Relaxed point defects in LiSiAsTe (Pca21)

Each is one defect in a periodic cell, named by the atoms that it adds and removes. Nearby atoms may have rearranged, and its site needn't be the most stable one. Unless it was free, the lattice is the bulk crystal's, which may come from another functional.

Te in place of one Li atom (As16Li15Si16Te17, charge -3), loosely relaxed in r2SCAN:
64
Lattice="0 0 12.6087 -6.7955 -9.401 6.3044 6.7955 -9.401 6.3044" pbc="T T T"
Te 0.087 -3.238 2.197
Si -0.691 -1.005 2.979
Te -0.011 -6.135 5.34
As -0.431 -1.006 5.382
Li 4.008 -6.026 5.769
Si 0.647 -8.39 6.166
As -3.796 -8.31 6.161
Li 0.404 -3.389 6.25
Li -2.552 -5.872 6.514
Te 0.368 -12.756 8.644
As 3.841 -10.39 8.564
As 0.533 -8.58 8.573
Te 3.509 -6.154 8.636
As -2.849 -10.792 8.658
Si -3.864 -8.536 8.819
Te -0.158 -3.305 8.938
Li 3.072 -12.868 9.043
Te -1.654 -6.889 8.98
Si -0.598 -10.595 9.315
Si 2.8 -8.413 9.335
Si -0.599 -0.871 9.296
Li -4.195 -12.891 9.497
As -3.851 -8.39 11.4
Te -0.071 -15.493 11.698
As -0.479 -10.448 11.725
As 2.949 -8.451 11.726
As -0.442 -0.791 11.69
Te 3.381 -12.64 11.812
Li -2.545 -6.171 11.927
Li 0.587 -3.175 11.933
Te -3.634 -12.579 12.156
Te 0.23 -6.095 12.22
Si 4.128 -10.366 12.449
Si -2.758 -10.225 12.445
Si -6.042 -8.444 12.383
Li 3.639 -5.947 12.413
Li 0.71 -12.876 12.527
Si 0.7 -8.505 12.493
Si 0.614 -17.698 12.632
As 3.945 -10.221 14.836
Te -3.324 -6.175 14.824
As -2.917 -10.201 14.858
As 0.47 -8.463 14.877
As 0.407 -17.862 14.994
Te 2.526 -15.077 15.15
Li -4.12 -12.576 15.117
Li -0.605 -6.051 15.111
Te 0.258 -12.585 15.219
Te 3.528 -6.067 15.177
Li -0.53 -15.452 15.589
Li 3.131 -12.525 15.571
Si 2.719 -8.368 15.64
Si -0.706 -10.349 15.673
Si -4.014 -8.343 15.901
Te -3.464 -12.595 17.876
As 2.906 -8.45 18.03
As -0.49 -10.345 18.06
Te -0.325 -15.614 18.337
Te 3.436 -12.66 18.267
Li 0.647 -12.792 18.351
Si 4.111 -10.345 18.796
Si -2.716 -10.454 18.922
As 0.635 -17.85 21.102
Li -0.487 -15.509 21.435

Te in place of one Li atom (As16Li15Si16Te17, charge -2, atomic moments summing to 0.5 μB), loosely relaxed in r2SCAN:
64
Lattice="0 0 12.6087 -6.7955 -9.401 6.3044 6.7955 -9.401 6.3044" pbc="T T T"
Te 0.09 -3.256 2.209
Si -0.637 -1.007 2.969
Te -0.028 -6.124 5.349
As -0.402 -1.011 5.388
Li 4.019 -6.052 5.76
Si 0.654 -8.361 6.18
Li 0.403 -3.411 6.252
Li -2.628 -6.022 6.428
As -2.927 -10.644 8.584
As 3.872 -10.368 8.596
As 0.549 -8.55 8.585
Te 3.559 -6.151 8.625
Te 0.248 -12.723 8.677
Te -1.62 -6.869 8.927
Te -0.127 -3.323 8.948
Li 2.957 -12.796 9.074
Si -3.859 -8.453 9.192
Si -0.662 -10.521 9.297
Si -0.615 -0.921 9.335
Li -4.163 -12.825 9.421
Si 2.826 -8.393 9.353
As -3.842 -8.355 11.607
Te -0.06 -15.491 11.719
As -0.492 -10.421 11.718
As 2.965 -8.463 11.742
As -0.473 -0.831 11.715
Te 3.401 -12.66 11.824
Li -2.493 -6.09 11.933
Li 0.644 -3.18 11.963
Te -3.63 -12.568 12.104
Te 0.262 -6.093 12.21
Si 4.143 -10.385 12.45
Si -6.081 -8.438 12.441
Si 0.65 -17.721 12.546
Li 0.712 -12.818 12.501
Si -2.749 -10.256 12.491
Si 0.714 -8.5 12.499
Li 3.597 -5.967 12.476
As 3.947 -10.247 14.846
Te -3.291 -6.157 14.849
As 0.518 -17.887 14.924
As -2.893 -10.294 14.889
As 0.477 -8.464 14.884
Te 2.528 -15.075 15.049
Li -0.546 -6.049 15.122
Li -4.112 -12.697 15.156
Te 0.268 -12.589 15.218
Te 3.507 -6.078 15.226
Li -0.47 -15.475 15.548
Li 3.092 -12.529 15.634
Si -0.658 -10.355 15.708
Si -3.998 -8.364 15.692
Si 2.723 -8.392 15.66
Te -3.409 -12.624 17.914
As 2.908 -8.463 18.048
As -0.488 -10.314 18.09
As -3.859 -8.381 18.117
Te -0.34 -15.628 18.326
Te 3.376 -12.675 18.33
Li 0.577 -12.788 18.396
Si -2.749 -10.404 18.825
Si 4.084 -10.363 18.831
As 0.571 -17.843 21.16
Li -0.531 -15.485 21.478

Te in place of one Li atom (As16Li15Si16Te17, charge -4, atomic moments summing to 0.4 μB), relaxed in r2SCAN:
64
Lattice="0 0 12.6087 -6.7955 -9.401 6.3044 6.7955 -9.401 6.3044" pbc="T T T"
Te 0.07 -3.222 2.195
Si -0.713 -0.986 2.978
Te -0.025 -6.088 5.292
As -0.43 -0.996 5.38
Li 4.005 -6.03 5.774
Si 0.618 -8.365 6.133
As -3.789 -8.307 6.159
Li 0.394 -3.377 6.245
Li -2.527 -5.877 6.548
As 0.549 -8.646 8.54
Te 0.377 -12.781 8.646
As 3.818 -10.377 8.565
Te 3.52 -6.129 8.627
As -2.856 -10.809 8.652
Si -3.85 -8.523 8.814
Te -0.15 -3.292 8.936
Li 3.081 -12.868 9.047
Te -1.567 -6.937 8.966
Si -0.621 -10.633 9.335
Si -0.595 -0.86 9.306
Si 2.797 -8.387 9.356
Li -4.213 -12.89 9.498
As -3.85 -8.42 11.406
Te -0.072 -15.494 11.703
As -0.494 -10.492 11.725
As 2.963 -8.445 11.747
As -0.458 -0.779 11.696
Te 3.379 -12.631 11.823
Li -2.533 -6.204 11.921
Li 0.569 -3.163 11.943
Te -3.654 -12.589 12.158
Te 0.248 -6.075 12.23
Si -6.04 -8.437 12.385
Li 3.625 -5.939 12.419
Li 0.707 -12.879 12.532
Si 4.136 -10.356 12.467
Si -2.76 -10.237 12.457
Si 0.694 -8.514 12.483
Si 0.618 -17.698 12.646
Te -3.317 -6.174 14.799
As -2.925 -10.211 14.86
As 3.952 -10.226 14.855
As 0.465 -8.478 14.869
As 0.398 -17.853 15.002
Li -4.119 -12.584 15.12
Li -0.595 -6.056 15.092
Te 2.559 -15.095 15.168
Te 0.287 -12.589 15.225
Te 3.532 -6.06 15.175
Li -0.509 -15.443 15.575
Li 3.138 -12.535 15.572
Si 2.713 -8.366 15.637
Si -0.717 -10.363 15.671
Si -4.016 -8.342 15.897
Te -3.477 -12.593 17.876
As -0.504 -10.342 18.042
As 2.893 -8.438 18.019
Te -0.324 -15.604 18.325
Te 3.445 -12.65 18.266
Li 0.653 -12.78 18.36
Si 4.089 -10.324 18.803
Si -2.723 -10.449 18.92
As 0.633 -17.84 21.097
Li -0.488 -15.509 21.443

Li in place of one Te atom (As16Li17Si16Te15, charge +3), loosely relaxed in r2SCAN:
64
Lattice="0 0 12.6087 -6.7955 -9.401 6.3044 6.7955 -9.401 6.3044" pbc="T T T"
Te 0.165 -3.255 2.277
Si -0.529 -0.978 2.967
Li -1.384 -4.891 3.762
As -0.375 -0.994 5.38
Te -0.19 -6.128 5.814
Si 0.699 -8.418 6.146
Li 0.736 -3.35 6.059
Li 3.981 -6.014 6.38
Li -2.905 -6.013 6.493
As -2.851 -10.35 8.526
As 4.007 -10.343 8.508
As 0.56 -8.462 8.56
Li -0.432 -5.961 8.627
Te 0.206 -12.697 8.751
Te 0.246 -3.191 8.8
Li -3.919 -12.756 8.943
Li 2.919 -12.669 8.971
Te 3.481 -6.138 9.071
Si -0.589 -10.416 9.211
Te -3.099 -6.103 9.239
Si 2.794 -8.505 9.31
Si -0.599 -0.922 9.342
Si -3.952 -8.439 9.37
As -0.638 -10.294 11.609
Te -3.402 -12.827 11.729
As 2.983 -8.557 11.693
As -0.454 -0.867 11.718
Te 3.457 -12.738 11.778
As -3.85 -8.633 11.751
Li 0.675 -12.784 11.893
Te -0.149 -15.519 12.044
Li 4.139 -6.042 12.062
Li -3.933 -5.828 12.06
Li 0.562 -3.193 12.062
Si 0.734 -17.781 12.483
Si -2.833 -10.596 12.547
Si 4.206 -10.463 12.494
Si -6.098 -8.441 12.494
Si 0.968 -9.135 12.64
Li -1.731 -7.813 13.3
Te 0.015 -12.645 14.78
As 0.559 -8.489 14.823
Te -3.227 -6.118 14.778
Te 3.514 -6.139 14.792
As 0.603 -17.82 14.876
As 3.944 -10.373 14.875
As -2.892 -10.309 14.92
Li -0.515 -15.464 15.295
Li 2.716 -12.707 15.31
Li -3.86 -12.675 15.517
Si -0.626 -10.423 15.623
Si 2.856 -8.356 15.597
Si -4.055 -8.335 15.618
Te 3.357 -12.484 18.044
As -0.445 -10.363 18.006
As -3.817 -8.317 18.01
As 2.953 -8.281 18.004
Te 0.083 -15.547 18.069
Te -3.443 -12.593 18.226
Li 0.65 -12.679 18.634
Si -2.703 -10.297 18.748
Si 4.092 -10.236 18.74
As 0.479 -17.751 21.185
Li -0.684 -15.413 21.936

Li in place of one Te atom (As16Li17Si16Te15, charge +2, atomic moments summing to 0.4 μB), loosely relaxed in r2SCAN:
64
Lattice="0 0 12.6087 -6.7955 -9.401 6.3044 6.7955 -9.401 6.3044" pbc="T T T"
Te 0.168 -3.228 2.218
Si -0.526 -0.968 2.962
Li -1.362 -4.865 3.717
As -0.344 -0.993 5.374
Te -0.213 -6.125 5.794
Si 0.684 -8.406 6.192
Li 0.58 -3.34 6.188
Li 3.962 -5.994 6.346
Li -2.917 -5.994 6.461
As -2.858 -10.357 8.523
As 3.998 -10.332 8.518
Te 0.205 -12.686 8.567
As 0.538 -8.464 8.601
Li -0.452 -5.971 8.594
Te 0.198 -3.181 8.902
Li -3.92 -12.781 9.008
Li 2.883 -12.662 8.974
Te 3.482 -6.14 9.057
Si -0.598 -10.442 9.239
Te -3.125 -6.1 9.204
Si 2.777 -8.501 9.341
Si -0.629 -0.874 9.344
Si -3.953 -8.449 9.372
As -0.591 -10.647 11.617
As 2.898 -8.538 11.711
As -0.474 -0.811 11.719
Te -3.613 -12.833 11.837
Te 3.524 -12.697 11.752
As -3.8 -8.632 11.751
Te -0.154 -15.479 12.041
Li 0.765 -12.845 11.998
Li -3.934 -5.832 12.044
Li 0.56 -3.144 12.01
Li 4.106 -6.094 12.071
Si 4.213 -10.366 12.442
Si 0.732 -17.743 12.484
Si -2.793 -10.625 12.516
Si -6.06 -8.438 12.473
Si 1.124 -9.64 12.812
Li -1.649 -7.833 13.295
As 3.931 -10.332 14.835
As 0.529 -8.427 14.774
Te -3.208 -6.118 14.761
Te 3.551 -6.132 14.825
As 0.6 -17.801 14.879
Te 0.086 -12.587 14.916
As -2.867 -10.31 14.902
Li -0.522 -15.436 15.271
Li 2.797 -12.651 15.315
Li -3.878 -12.664 15.474
Si -4.025 -8.342 15.609
Si 2.801 -8.338 15.595
Si -0.611 -10.328 15.662
Te 3.392 -12.48 18.039
As -0.471 -10.325 18.036
As -3.821 -8.302 18.007
As 2.927 -8.273 18.01
Te 0.074 -15.556 18.061
Te -3.444 -12.594 18.188
Li 0.651 -12.654 18.467
Si -2.731 -10.3 18.75
Si 4.075 -10.218 18.751
As 0.513 -17.743 21.17
Li -0.626 -15.357 21.906
